Relaxed point defects in N2H4O3 (P-421m)

Each is one defect in a periodic cell, named by the atoms that it adds and removes. Nearby atoms may have rearranged, and its site needn't be the most stable one. Unless it was free, the lattice is the bulk crystal's, which may come from another functional.

One N vacancy (H32N15O24, charge -1), loosely relaxed in r2SCAN+rVV10:
71
Lattice="5.5684 5.5684 -4.7164 5.5684 -5.5684 -4.7164 -5.5684 5.5684 -4.7164" pbc="T T T"
H 4.774 5.773 -13.333
O 3.486 6.304 -12.113
N 2.683 5.49 -11.571
O 4.741 3.521 -11.409
O 2.644 5.402 -10.321
H 2.1 8.172 -10.267
H 5.413 4.839 -10.196
H 1.932 2.634 -9.862
H 7.5 2.628 -9.9
H 3.568 2.989 -9.848
N 0 0.029 -9.253
N 2.752 2.785 -9.254
N 8.328 2.792 -9.312
N -0.003 5.599 -9.315
H 4.758 -0.054 -9.145
H 4.756 5.883 -9.084
H 6.417 -0.207 -9.004
H 2.995 7.507 -9.005
H 0.851 -0.165 -8.702
H 2.948 1.934 -8.702
H 8.501 1.993 -8.685
H 0.794 5.424 -8.685
O 5.545 2.733 -8.561
H 2.578 3.58 -8.617
O 0.05 8.378 -8.553
O -0.706 3.505 -7.693
O 7.49 -0.791 -7.566
O 3.581 6.44 -7.562
O 2.104 -0.872 -7.547
O 3.659 0.683 -7.544
O -2.076 6.422 -7.502
O 2.053 4.868 -7.398
N 5.572 2.792 -7.311
N -0.002 8.352 -7.303
N 2.871 -0.085 -6.915
N -2.827 5.618 -6.884
N 2.863 5.676 -6.859
O 6.345 2.022 -6.665
O 4.841 3.616 -6.693
O 0.772 7.579 -6.663
O 4.801 -2.012 -6.463
O 0.77 2.013 -6.494
O -0.297 3.084 -6.417
O 2.859 -0.07 -5.667
H 1.781 2.501 -5.66
H 0.28 0.991 -5.646
H -1.768 2.74 -5.552
H 0.049 4.553 -5.551
O -2.787 5.572 -5.629
O 2.954 5.716 -5.609
H 0.185 6.254 -5.551
H 3.508 2.945 -5.489
H 3.588 -2.636 -5.192
H 5.426 -0.797 -5.196
H 5.732 0.859 -5.186
H 5.717 -4.72 -5.148
H 5.365 4.78 -5.129
N -2.633 2.722 -4.955
N 0.065 5.42 -4.956
N 0.017 0.124 -4.938
N 2.654 2.771 -4.948
H -2.728 3.597 -4.426
H 2.463 3.601 -4.379
H 0.804 -0.045 -4.302
H 2.826 1.987 -4.311
H 2.633 -1.938 -4.011
H 4.726 0.159 -4.017
O 0.021 2.765 -3.618
O 1.939 -0.704 -2.784
N 0.004 2.776 -2.376
O 0.773 2.009 -1.717

One H vacancy (H31N16O24, charge -1), loosely relaxed in r2SCAN+rVV10:
71
Lattice="5.5684 5.5684 -4.7164 5.5684 -5.5684 -4.7164 -5.5684 5.5684 -4.7164" pbc="T T T"
N 5.561 5.568 -14.124
O 3.504 6.364 -12.214
N 2.733 5.576 -11.597
O 4.613 3.443 -11.488
O 2.701 5.574 -10.351
H 5.452 4.931 -10.151
H 7.441 2.659 -10.051
H 2.052 8.174 -10.095
H 5.69 0.835 -10.037
H 3.603 2.956 -9.969
H 1.943 2.683 -9.933
N 8.275 2.776 -9.456
N 2.784 2.827 -9.354
H 4.797 5.825 -8.961
H 4.739 0.111 -8.853
H 8.418 1.941 -8.87
H 3.001 7.499 -8.87
H 0.82 -0.169 -8.814
H 6.402 -0.131 -8.843
H 10.305 0.163 -8.809
H 2.667 3.664 -8.764
H 0.837 5.477 -8.842
H 2.926 2.006 -8.746
O -0.151 2.805 -8.58
O 0.06 8.332 -8.571
O 5.505 2.723 -8.508
O 2.041 -0.827 -7.503
O 7.546 -0.784 -7.525
O 3.584 0.738 -7.512
O 2.005 4.935 -7.545
O -1.982 6.239 -7.49
O 3.502 6.526 -7.353
N 5.526 2.754 -7.263
N 0.112 2.854 -7.347
N -0.071 8.309 -7.322
N 2.828 -0.059 -6.872
O 1.099 2.238 -6.896
N -2.749 5.494 -6.808
N 2.762 5.653 -6.827
O 4.786 -2.012 -6.556
O 6.337 2.007 -6.625
O 4.744 3.521 -6.625
O -0.635 3.552 -6.591
O 0.692 7.564 -6.637
O 2.876 -0.092 -5.63
O 2.767 5.491 -5.581
O -2.772 5.615 -5.558
H -1.848 2.845 -5.368
H 5.723 -4.739 -5.284
H 3.538 -2.652 -5.335
H 5.436 -0.83 -5.302
H 5.681 0.837 -5.324
H 1.895 2.51 -5.266
H -0.097 4.733 -5.338
H 5.393 4.743 -5.289
H 3.549 2.825 -5.249
N 0.041 0.18 -4.851
N -2.69 2.745 -4.778
N 5.565 0.011 -4.716
N 2.72 2.669 -4.659
N 0.006 5.565 -4.73
H 0.824 -0.051 -4.247
H -2.829 3.59 -4.205
H 2.581 -1.97 -4.129
H 4.736 0.127 -4.113
H 2.865 1.845 -4.058
H 2.568 3.497 -4.065
O 0.046 2.92 -3.749
O 2.095 -0.934 -2.656
N 0.024 2.834 -2.51
O 0.809 2.039 -1.903

One O vacancy (H32N16O23, charge -1, atomic moments summing to 0.8 μB), loosely relaxed in r2SCAN+rVV10:
71
Lattice="5.5684 5.5684 -4.7164 5.5684 -5.5684 -4.7164 -5.5684 5.5684 -4.7164" pbc="T T T"
H 4.768 5.759 -13.314
O 3.487 6.266 -12.096
N 2.676 5.456 -11.554
O 4.769 3.532 -11.333
O 2.616 5.398 -10.303
H 5.413 4.858 -10.21
H 2.076 8.194 -10.211
H 1.928 2.63 -9.817
H 7.561 2.615 -9.803
H 3.574 2.952 -9.804
N 0.009 0.027 -9.218
N 2.751 2.777 -9.212
N -0.006 5.535 -9.217
H 6.376 -0.37 -9.11
H 4.748 -0.036 -9.079
H 4.766 5.934 -9.113
H 3.153 7.551 -9.112
H 0.851 -0.141 -8.644
H 2.917 1.935 -8.639
H 8.552 1.983 -8.593
H 2.588 3.586 -8.591
H 0.802 5.373 -8.595
H -0.849 5.702 -8.644
O 5.567 2.781 -8.498
O 0.002 8.348 -8.497
O 2.105 -0.87 -7.499
O 7.506 -0.852 -7.539
O 3.655 0.68 -7.498
N -0.001 2.786 -7.519
O -2.105 6.438 -7.502
O 3.641 6.419 -7.538
O 2.088 4.87 -7.377
N 5.568 2.78 -7.247
N 0.002 8.35 -7.246
N 5.572 -2.782 -7.066
N 2.87 -0.085 -6.868
N -2.866 5.653 -6.867
N 2.901 5.681 -6.838
O 0.798 1.984 -6.745
O -0.802 3.587 -6.744
O 6.319 1.98 -6.617
O 4.82 3.583 -6.616
O 0.805 7.603 -6.614
O 4.794 -2.013 -6.424
H 0.206 0.967 -5.699
H 1.812 2.578 -5.699
H -1.815 2.993 -5.698
H -0.205 4.599 -5.696
O 2.86 -0.076 -5.617
O -2.853 5.647 -5.616
O 2.955 5.74 -5.586
H 3.49 2.941 -5.495
H 0.161 6.276 -5.49
H 5.726 -4.719 -5.106
H 3.637 -2.627 -5.103
H 5.415 -0.858 -5.103
H 5.738 0.787 -5.095
H 5.402 4.773 -5.095
N 0.015 0.168 -4.983
N -2.615 2.799 -4.983
N 2.612 2.77 -4.983
N -0.011 5.398 -4.979
N 2.816 -2.776 -4.496
H 0.825 0.035 -4.366
H 2.746 1.961 -4.368
H -2.751 3.609 -4.367
H 2.415 3.588 -4.397
H 2.649 -1.935 -3.92
O 0.004 2.786 -3.592
O 1.915 -0.682 -2.777
O 0.773 2.009 -1.707

One interstitial N atom (H32N17O24, charge +1), loosely relaxed in r2SCAN+rVV10:
73
Lattice="5.5684 5.5684 -4.7164 5.5684 -5.5684 -4.7164 -5.5684 5.5684 -4.7164" pbc="T T T"
O 3.73 6.231 -12.253
N 2.865 5.585 -11.591
O 4.649 3.34 -11.376
O 2.888 5.606 -10.341
H 5.833 0.878 -10.156
H 1.952 2.809 -10.134
H 3.627 2.891 -9.998
H 1.924 8.194 -9.977
H 7.562 2.595 -9.878
H 5.352 4.722 -9.906
N 2.742 2.813 -9.47
N 0.088 5.562 -9.472
N 2.789 8.274 -9.418
N 5.512 5.544 -9.31
H 10.455 0.092 -9.127
H 4.765 0.235 -9.031
H 2.723 1.926 -8.965
H 6.41 -0.065 -8.876
H 0.933 5.399 -8.901
H 8.611 1.873 -8.77
H 2.642 3.595 -8.805
H 2.904 7.453 -8.802
H 4.684 5.683 -8.703
O 5.638 2.792 -8.586
O 0.087 2.67 -8.515
O -0.011 8.327 -8.55
N 1.592 0.379 -7.679
O 7.546 -0.661 -7.476
O 1.962 4.801 -7.535
O 3.547 6.325 -7.464
O 0.894 -0.483 -7.331
N 0.039 2.769 -7.28
N 5.584 2.779 -7.337
O -1.924 6.239 -7.31
N -0.028 8.287 -7.297
O 4.036 0.765 -7.091
N 2.738 5.544 -6.869
O 4.683 -1.992 -6.696
O 6.433 2.125 -6.673
O 4.644 3.403 -6.749
O -0.798 3.511 -6.71
N -2.772 5.53 -6.716
O 0.876 7.647 -6.68
N 3.002 0.384 -6.582
O 0.869 2.104 -6.553
H 5.123 4.756 -5.814
O 2.715 5.513 -5.623
O 2.818 -0.052 -5.457
H 5.478 -0.815 -5.371
H -0.049 4.789 -5.398
O -2.809 5.527 -5.445
H 5.789 0.832 -5.342
H -1.965 2.789 -5.327
N 5.453 5.569 -5.262
H 3.643 -2.638 -5.222
H 0.069 0.816 -5.173
H 3.625 2.943 -5.073
H -4.683 5.434 -5.068
H 1.951 2.711 -5.047
N 0.065 5.637 -4.826
N 2.846 -2.839 -4.599
N 2.796 2.834 -4.473
H 4.852 0.127 -4.128
H -2.811 3.548 -4.13
H 0.78 -0.174 -4.011
H 2.701 -2.057 -3.944
O -0.095 2.922 -3.9
H 2.669 3.685 -3.894
H 2.927 2.03 -3.844
N -0.062 2.893 -2.652
O 1.975 -0.753 -2.636
O 0.788 2.161 -2.062
H -0.18 0.859 -1.111

One interstitial N atom (H32N17O24, charge -1), loosely relaxed in r2SCAN+rVV10:
73
Lattice="5.5684 5.5684 -4.7164 5.5684 -5.5684 -4.7164 -5.5684 5.5684 -4.7164" pbc="T T T"
H 4.936 5.723 -13.375
O 3.587 6.335 -12.21
N 2.8 5.551 -11.607
O 4.633 3.436 -11.345
O 2.799 5.513 -10.355
H 7.524 2.694 -10.2
H 5.486 4.74 -10.224
H 3.53 2.863 -10.012
H 1.902 8.173 -10.04
H 5.571 0.867 -9.913
H 1.901 2.497 -9.913
N 8.334 2.796 -9.576
N 2.73 2.762 -9.366
N 0.151 0.031 -9.315
N 2.631 8.257 -9.318
N 5.408 0.153 -9.182
H 8.474 1.962 -8.993
H 2.921 7.318 -9.023
H 2.561 3.666 -8.903
H 4.856 5.642 -8.948
H 1.058 -0.016 -8.8
H 0.8 5.507 -8.811
H 6.281 -0.019 -8.662
H 2.959 2.064 -8.614
H 4.682 0.5 -8.514
O -0.16 2.928 -8.524
O 5.582 2.954 -8.539
O -0.241 8.251 -8.547
H 2.255 8.783 -8.441
N 2.451 -0.446 -7.698
O -2.092 6.395 -7.627
O 7.584 -0.764 -7.543
O 2.033 4.791 -7.495
O 3.639 6.293 -7.522
O 3.675 1.319 -7.263
N -0.101 2.892 -7.271
N 5.677 2.918 -7.293
N -0.222 8.201 -7.3
O 1.851 -1.532 -7.206
N -2.807 5.571 -6.999
N 2.833 5.561 -6.882
N 2.987 0.293 -6.803
O 6.448 2.067 -6.755
O 4.904 -1.968 -6.671
O 0.694 2.071 -6.717
O 0.502 7.345 -6.717
O -0.808 3.667 -6.581
O 5.014 3.717 -6.58
O -2.808 5.551 -5.749
O 2.807 5.607 -5.632
H 3.59 -2.605 -5.454
O 2.913 0.081 -5.546
H 0.151 0.841 -5.462
H 1.898 2.739 -5.477
H 3.555 2.976 -5.496
H 5.758 0.861 -5.375
H 5.746 -4.746 -5.257
H 5.496 -0.801 -5.337
H 5.587 4.732 -5.141
H -2.126 3.157 -5.012
N 0.072 -0.015 -4.892
N 2.737 2.843 -4.886
H -0.453 4.848 -4.917
N 5.593 0.049 -4.762
H 0.949 -0.156 -4.367
H 2.875 1.971 -4.354
H 2.625 -1.94 -4.266
H 4.708 0.204 -4.255
H 2.63 3.643 -4.25
O 0.03 2.751 -3.832
O 2.025 -0.806 -2.921
N 0.047 2.765 -2.58
O 0.775 1.95 -1.943

One interstitial H atom (H33N16O24, charge +1), loosely relaxed in r2SCAN+rVV10:
73
Lattice="5.5684 5.5684 -4.7164 5.5684 -5.5684 -4.7164 -5.5684 5.5684 -4.7164" pbc="T T T"
O 3.626 6.33 -12.108
N 2.826 5.597 -11.467
O 4.882 3.485 -11.41
H 1.974 2.54 -10.268
H 3.656 2.721 -10.304
H 5.602 4.789 -10.237
O 2.831 5.619 -10.211
H 5.684 0.808 -9.96
H 1.888 8.272 -10.033
H 7.455 2.592 -9.936
N 2.82 2.693 -9.696
N 8.294 2.783 -9.366
N 2.691 8.398 -9.396
N 5.514 0.023 -9.311
H 2.765 3.604 -9.233
H 0.86 5.419 -9.175
H 4.742 5.734 -9.163
H 2.919 1.943 -8.995
H 0.826 -0.122 -8.85
H 10.307 0.147 -8.808
H 2.79 7.56 -8.819
H 6.331 -0.112 -8.695
H 4.684 0.227 -8.729
H 8.48 1.996 -8.728
O -0.041 2.79 -8.542
O 5.423 2.932 -8.505
O 0.093 8.194 -8.537
O 2.24 4.669 -7.619
O 1.916 -0.668 -7.46
O 3.492 0.862 -7.53
O 7.587 -0.734 -7.357
O -1.92 6.211 -7.444
N 5.491 2.839 -7.261
N -0.022 2.986 -7.318
O 3.58 6.349 -7.341
N 0.083 8.241 -7.291
H 1.869 3.852 -7.07
N 2.738 0.094 -6.866
N -2.801 5.509 -6.856
O 4.687 -2.051 -6.755
N 2.882 5.516 -6.785
O 6.326 2.041 -6.736
O 1.065 2.704 -6.655
O -0.97 3.519 -6.709
O 0.836 7.468 -6.623
O 4.729 3.528 -6.521
O 2.797 0.083 -5.619
O 2.704 5.371 -5.582
O -2.842 5.496 -5.608
H 5.319 -0.834 -5.518
H 5.608 0.828 -5.517
H 0.327 0.877 -5.41
H 5.669 -4.771 -5.347
H 3.534 -2.643 -5.273
H 5.402 4.707 -5.277
H -2.02 2.961 -5.23
H 3.63 2.87 -5.076
H -0.23 4.729 -5.126
N 0.091 0.033 -4.884
N 5.526 -0.016 -4.922
H 1.962 2.674 -4.879
N 5.547 5.561 -4.713
N 2.864 2.743 -4.396
H 0.816 -0.131 -4.164
H 4.774 0.115 -4.229
H 2.57 -1.936 -4.08
H -3.03 3.65 -4.074
H 3.038 1.881 -3.851
O -0.051 2.773 -3.908
H 2.818 3.552 -3.757
O 1.938 -0.737 -2.808
N -0.071 2.764 -2.653
O 0.696 1.983 -2.016

One interstitial H atom (H33N16O24, charge -1), loosely relaxed in r2SCAN+rVV10:
73
Lattice="5.5684 5.5684 -4.7164 5.5684 -5.5684 -4.7164 -5.5684 5.5684 -4.7164" pbc="T T T"
N 2.671 5.452 -11.593
O 4.762 3.552 -11.36
O 2.774 5.558 -10.355
H 7.558 2.756 -10.059
H 5.484 4.794 -10.089
H 2.008 8.268 -10.089
H 3.525 2.948 -9.91
H 1.86 2.645 -9.835
N 0.048 -0.016 -9.39
N 2.72 2.797 -9.288
N 0.013 5.505 -9.289
H 6.417 -0.283 -8.976
H 4.785 0.036 -9.01
H 4.842 5.866 -8.979
H 3.08 7.627 -8.979
H 0.855 -0.161 -8.764
H 10.322 0.03 -8.835
H 8.384 1.97 -8.834
H 2.889 1.965 -8.702
H 2.577 3.611 -8.67
H 0.827 5.362 -8.672
H -0.819 5.674 -8.704
O 5.586 2.732 -8.546
O -0.032 2.754 -8.488
O -0.053 8.369 -8.54
O 8.955 0.601 -7.643
O 3.614 6.398 -7.574
O 3.614 0.717 -7.528
O -2.07 6.398 -7.53
O 7.429 -0.925 -7.387
O 2.031 -0.808 -7.444
O 2.063 4.848 -7.414
N 5.577 2.756 -7.296
N -0.029 8.363 -7.291
N -0.271 2.514 -7.187
H -0.998 1.788 -7.117
N 2.845 -0.03 -6.863
N -2.811 5.628 -6.86
N 2.869 5.659 -6.876
O 4.838 3.579 -6.685
O 0.795 7.619 -6.684
O 4.769 -2.026 -6.558
O 6.335 1.981 -6.644
O 0.845 1.975 -6.513
O -0.812 3.632 -6.514
O 2.899 -0.01 -5.615
H 1.859 2.671 -5.557
H -0.115 4.644 -5.557
O -2.796 5.685 -5.613
O 2.938 5.724 -5.626
H 0.357 0.901 -5.509
H -1.886 3.142 -5.508
H 3.543 3.008 -5.416
H 0.222 6.327 -5.415
H 5.54 4.773 -5.343
H 5.73 -4.686 -5.172
H 3.667 -2.621 -5.171
H 5.731 0.741 -5.195
H 5.43 -0.924 -5.12
N 2.683 2.836 -4.878
N 0.051 5.467 -4.878
N 0.101 0.08 -4.831
N -2.707 2.886 -4.83
N 2.769 -2.735 -4.673
H 2.821 2.003 -4.295
H 2.501 3.634 -4.26
H 0.889 -0.095 -4.193
H -2.881 3.673 -4.192
H 2.623 -1.928 -4.047
O -0.011 2.779 -3.716
O 1.978 -0.749 -2.73
N -0.017 2.767 -2.467
O 0.757 1.986 -1.84

One interstitial O atom (H32N16O25, charge -2), loosely relaxed in r2SCAN+rVV10:
73
Lattice="5.5684 5.5684 -4.7164 5.5684 -5.5684 -4.7164 -5.5684 5.5684 -4.7164" pbc="T T T"
O 3.463 6.503 -12.188
O 5.033 3.839 -11.623
N 2.686 5.732 -11.563
H 2.252 3.074 -10.544
O 2.636 5.793 -10.314
H 7.569 2.603 -10.096
H 3.839 3.083 -10.142
H 5.387 4.768 -10.036
H 1.805 8.5 -10.003
H 5.42 0.997 -9.897
N 2.902 2.982 -9.768
N 8.375 2.739 -9.472
N 5.422 0.106 -9.395
N 0.031 5.464 -9.368
N 5.468 5.548 -9.368
H 2.737 3.758 -9.131
H 2.844 7.586 -9.074
H 6.333 -0.032 -8.943
H 10.317 0.128 -8.932
H 2.441 1.686 -8.787
H 8.457 1.956 -8.807
H 4.637 5.598 -8.764
H 4.697 0.09 -8.651
H 0.812 5.373 -8.701
H 1.362 0.577 -8.633
O 5.707 2.814 -8.615
O -0.028 8.179 -8.631
O -0.104 2.743 -8.303
O 2.133 0.979 -8.178
O -2.032 6.366 -7.642
O 7.522 -0.668 -7.462
O 3.422 6.367 -7.464
N 5.501 2.763 -7.38
O 1.914 4.768 -7.437
N 0.04 8.405 -7.4
O 2.598 -1.401 -7.101
N -0.176 2.881 -7.079
O 4.239 0.047 -6.974
N -2.76 5.55 -6.994
O 4.547 3.421 -6.884
N 2.647 5.595 -6.827
O 0.683 7.603 -6.663
O 6.257 2.065 -6.645
O -0.915 3.815 -6.603
N 3.168 -0.435 -6.531
O 0.447 2.135 -6.281
O 5.265 -2.547 -6.166
O -2.675 5.504 -5.764
O 2.608 5.648 -5.578
O 2.682 0.024 -5.468
H 3.526 2.927 -5.429
H -2.109 3.164 -5.428
H 3.663 -2.792 -5.327
H 5.743 0.7 -5.274
H 1.87 2.674 -5.317
H -0.323 4.908 -5.349
H 5.547 -0.956 -5.226
H -0.011 0.857 -5.189
H 5.402 4.558 -5.189
N 2.738 2.815 -4.771
N -2.878 2.942 -4.774
N 5.531 5.502 -4.837
H 2.672 -1.951 -4.231
H 2.895 1.986 -4.172
H 2.651 3.656 -4.188
H 0.745 -0.154 -4.071
H 4.721 0.047 -4.128
H -2.884 3.645 -4.01
O -0.412 3.144 -3.636
O 2.008 -0.795 -2.892
O 0.988 1.788 -2.676
N 0.087 2.657 -2.602
H -0.111 0.569 -0.912

One interstitial O atom (H32N16O25, charge +1, atomic moments summing to 0.8 μB), loosely relaxed in r2SCAN+rVV10:
73
Lattice="5.5684 5.5684 -4.7164 5.5684 -5.5684 -4.7164 -5.5684 5.5684 -4.7164" pbc="T T T"
O 3.316 6.569 -12.14
O 5.033 4.682 -11.82
N 2.725 5.655 -11.511
O 5.203 3.632 -11.154
O 2.761 5.628 -10.259
H 2.074 8.294 -10.312
H 1.946 2.692 -10.028
H 7.459 2.826 -9.857
H 3.6 2.881 -9.843
H 5.71 0.842 -9.604
N 2.713 2.799 -9.347
N 5.593 -0.071 -9.164
H 5.454 4.665 -9.231
H 10.338 0.294 -9.079
H 2.993 7.59 -9.1
H 0.842 -0.06 -8.965
H 0.815 5.343 -8.886
H 8.496 1.988 -8.846
H 2.573 3.644 -8.769
H 2.774 1.967 -8.738
O 5.564 2.802 -8.659
H 6.428 -0.278 -8.587
H 4.757 -0.014 -8.562
O -0.024 2.751 -8.556
O 0.089 8.298 -8.649
H 4.713 5.978 -8.508
O 2.067 -0.853 -7.658
O -1.995 6.46 -7.639
N 0.22 7.981 -7.508
O 7.689 -0.836 -7.424
O 3.483 0.801 -7.405
N 5.541 2.797 -7.393
O 2.097 4.751 -7.435
O 3.419 6.513 -7.403
N -0.005 2.787 -7.306
N 2.701 -0.059 -6.901
N -2.659 5.687 -6.882
O 0.682 7.063 -6.911
O 6.243 1.965 -6.768
O 4.818 3.632 -6.785
N 2.778 5.6 -6.796
O 4.812 -1.983 -6.669
O 0.652 1.918 -6.663
O -0.649 3.69 -6.69
O 2.555 -0.119 -5.664
O -2.54 5.776 -5.644
H 5.83 -4.633 -5.489
H 3.488 2.909 -5.549
H -1.849 3.022 -5.531
H 5.478 4.857 -5.499
O 2.798 5.567 -5.543
H 3.55 -2.634 -5.398
H 5.694 0.702 -5.402
H 1.844 2.6 -5.45
H 5.41 -0.948 -5.338
H 0.081 0.657 -5.178
H -0.1 4.768 -5.164
N -2.699 2.865 -4.958
N 2.704 2.766 -4.896
N 5.554 -0.096 -4.767
N 2.805 -2.72 -4.69
H -2.85 3.689 -4.355
N -0.021 0.1 -4.32
H 2.877 1.944 -4.297
H 2.588 3.608 -4.316
H 4.721 0.065 -4.177
H 2.812 -1.901 -4.062
O -0.027 2.81 -3.85
H 0.82 0.202 -3.735
O 2.13 -0.745 -2.67
N 0.012 2.822 -2.605
O 0.833 2.066 -2.001
N 0.058 0.111 -0.18

One interstitial O atom (H32N16O25, charge -1, atomic moments summing to 0.8 μB), loosely relaxed in r2SCAN+rVV10:
73
Lattice="5.5684 5.5684 -4.7164 5.5684 -5.5684 -4.7164 -5.5684 5.5684 -4.7164" pbc="T T T"
O 3.519 6.428 -12.211
N 2.756 5.653 -11.574
O 4.932 3.727 -11.536
H 2.261 2.885 -10.55
O 2.738 5.689 -10.323
H 7.563 2.646 -10.06
H 5.608 0.932 -9.995
H 5.404 4.711 -10.024
H 1.858 8.306 -10.016
H 3.751 2.737 -9.857
N 2.758 2.849 -9.66
N 5.527 0.051 -9.474
N 2.733 8.395 -9.485
N 0.001 5.546 -9.428
N 5.524 5.518 -9.393
H 10.185 0.171 -9.163
H 2.638 3.746 -9.191
H 6.42 -0.148 -9.008
H 2.932 7.505 -9.014
H 0.864 0.534 -8.932
H 2.244 1.911 -8.928
H 8.446 1.984 -8.778
H 0.799 5.465 -8.779
H 4.701 5.618 -8.781
H 4.786 0.1 -8.75
O 5.637 2.764 -8.618
O 0.034 8.274 -8.619
O 0.068 2.715 -8.251
O 1.696 1.109 -8.238
O 7.578 -0.733 -7.475
O 1.926 4.833 -7.489
O 3.519 6.343 -7.473
O -2.036 6.378 -7.473
N 5.522 2.744 -7.367
N 0.051 8.397 -7.368
O 2.461 -1.243 -7.189
O 4.023 0.303 -7.179
N -0.131 2.914 -7.039
N 2.704 5.595 -6.855
O 4.634 3.435 -6.806
N -2.791 5.576 -6.842
O 6.316 2.034 -6.683
O -0.992 3.787 -6.704
O 0.748 7.602 -6.675
N 3.076 -0.305 -6.619
O 5.234 -2.467 -6.099
O 0.486 2.293 -6.14
O -2.738 5.523 -5.601
O 2.675 5.611 -5.603
O 2.762 0.004 -5.438
H -2.07 3.062 -5.418
H -0.276 4.86 -5.415
H 3.658 -2.721 -5.276
H 5.503 -0.886 -5.276
H 5.705 0.778 -5.346
H 3.641 2.944 -5.309
H 0.062 0.804 -5.244
H 1.979 2.714 -5.249
H 5.617 4.578 -5.039
N 5.514 5.583 -4.906
N 2.795 -2.787 -4.711
N 2.832 2.822 -4.679
H 2.655 -1.918 -4.174
H 4.702 0.12 -4.174
H 0.799 -0.175 -4.096
H 2.957 1.979 -4.097
H 2.73 3.647 -4.069
H -2.894 3.568 -4.047
O -0.48 3.249 -3.562
O 1.977 -0.749 -2.755
O 0.911 1.847 -2.648
N 0.03 2.742 -2.549
H -0.082 0.46 -1.108

N in place of one H atom (H31N17O24, charge +2), loosely relaxed in r2SCAN+rVV10:
72
Lattice="5.5684 5.5684 -4.7164 5.5684 -5.5684 -4.7164 -5.5684 5.5684 -4.7164" pbc="T T T"
O 3.594 6.379 -12.465
N 2.939 5.656 -11.672
O 4.924 3.717 -11.279
O 3.157 5.741 -10.425
H 2.082 2.642 -10.222
H 7.484 2.682 -10.246
H 3.711 3.003 -10.093
H 5.687 0.951 -9.97
H 5.456 4.604 -9.907
H 1.967 8.222 -9.846
N 2.854 2.797 -9.554
N 8.307 2.824 -9.63
N 5.546 0.181 -9.299
N 5.479 5.447 -9.259
H 10.342 0.069 -9.107
H 8.428 1.967 -9.073
N 2.674 8.302 -9.102
H 0.872 -0.179 -9.045
H 2.999 1.955 -8.972
H 2.639 3.592 -8.928
H 0.854 5.488 -8.869
H 6.385 0.074 -8.714
H 4.725 0.367 -8.699
O 5.692 2.836 -8.558
H 4.734 5.402 -8.521
H 2.644 7.478 -8.481
O -0.101 8.478 -8.509
O 0.168 2.554 -8.392
O 2.002 -0.664 -7.533
O 3.494 0.949 -7.452
O 1.883 4.59 -7.475
O 3.471 6.106 -7.494
O -1.971 6.365 -7.521
O 7.646 -0.711 -7.364
N -0.307 2.654 -7.323
N 5.664 2.812 -7.308
N 0.012 8.455 -7.272
N 2.758 0.1 -6.865
N -2.773 5.579 -6.944
N 2.658 5.379 -6.843
O 4.874 -1.936 -6.668
O 6.476 2.079 -6.674
O 4.823 3.526 -6.691
O 0.77 7.607 -6.718
O -0.964 3.342 -6.641
O 0.251 1.092 -6.33
O -2.732 5.426 -5.706
O 2.751 0.036 -5.613
O 2.63 5.455 -5.602
H 3.564 -2.568 -5.507
H 5.503 4.656 -5.527
H 5.488 -0.667 -5.441
H 5.852 0.965 -5.364
H 3.665 2.885 -5.368
N -0.417 1.056 -5.313
H 2.003 2.706 -5.235
H -0.169 4.873 -5.077
N 5.626 5.507 -4.949
N 5.641 0.124 -4.795
H -1.956 2.767 -4.784
N 2.873 2.783 -4.712
H 2.555 -1.936 -4.302
H 4.787 0.3 -4.243
H 0.876 -0.054 -4.077
H 3.004 1.944 -4.121
H 2.802 3.619 -4.12
O 0.084 2.983 -3.876
H -3.055 3.595 -3.835
O 1.942 -0.653 -2.907
N 0.073 2.886 -2.622
O 0.821 2.046 -2.054
H 0.202 0.741 -0.863

N in place of one H atom (H31N17O24, charge +1, atomic moments summing to 0.8 μB), loosely relaxed in r2SCAN+rVV10:
72
Lattice="5.5684 5.5684 -4.7164 5.5684 -5.5684 -4.7164 -5.5684 5.5684 -4.7164" pbc="T T T"
O 3.496 6.354 -12.363
N 2.813 5.573 -11.641
O 4.902 3.669 -11.319
O 2.925 5.615 -10.392
H 2.027 2.633 -10.202
H 7.47 2.625 -10.204
H 3.663 2.966 -10.122
H 5.71 0.896 -9.966
H 1.997 8.233 -10.009
H 5.393 4.582 -9.822
N 2.817 2.791 -9.558
N 8.294 2.763 -9.592
N 0.077 5.679 -9.456
N 5.553 0.113 -9.314
N 2.758 8.323 -9.319
N 5.465 5.408 -9.189
H 8.417 1.917 -9.014
H 2.96 1.957 -8.967
H 2.632 3.608 -8.954
H 0.855 -0.15 -8.884
H 10.325 0.119 -8.896
H 0.885 5.472 -8.848
H 6.387 -0.035 -8.724
H 4.735 0.312 -8.716
O 0.035 2.896 -8.687
H 2.768 7.505 -8.689
O 5.608 2.77 -8.532
H 4.69 5.45 -8.502
O -0.033 8.439 -8.532
N -0.456 2.893 -7.581
O 2.106 -0.782 -7.496
O 7.59 -0.822 -7.458
O 3.498 0.914 -7.465
O 1.982 4.662 -7.498
O 3.475 6.28 -7.457
O -2.014 6.427 -7.492
N 5.62 2.804 -7.281
N 0.015 8.412 -7.286
N 2.851 0.01 -6.852
N -2.773 5.608 -6.898
O -0.8 3.793 -6.843
N 2.708 5.473 -6.843
O 4.842 -1.967 -6.684
O 4.843 3.596 -6.67
O 0.741 7.551 -6.705
O 6.41 2.048 -6.645
O 0.566 1.114 -6.213
O 2.936 -0.071 -5.609
O 2.671 5.479 -5.596
O -2.779 5.562 -5.649
H 3.549 -2.646 -5.476
H 5.734 -4.76 -5.378
H 5.479 -0.675 -5.384
N -0.287 1.087 -5.392
H 3.678 2.94 -5.352
H 5.467 4.723 -5.36
H 5.83 0.96 -5.301
H 2.022 2.715 -5.317
H -1.908 2.775 -5.083
H -0.182 4.825 -5.123
N 2.858 2.795 -4.741
H 2.569 -1.981 -4.279
H 4.808 0.269 -4.16
H 2.981 1.941 -4.169
H 2.73 3.609 -4.119
H 0.829 -0.149 -3.998
H -2.933 3.616 -4.046
O 0.095 2.915 -3.859
O 2.054 -0.753 -2.841
N 0.038 2.827 -2.606
O 0.756 1.972 -2.018
N 0.027 -0.01 -0.049
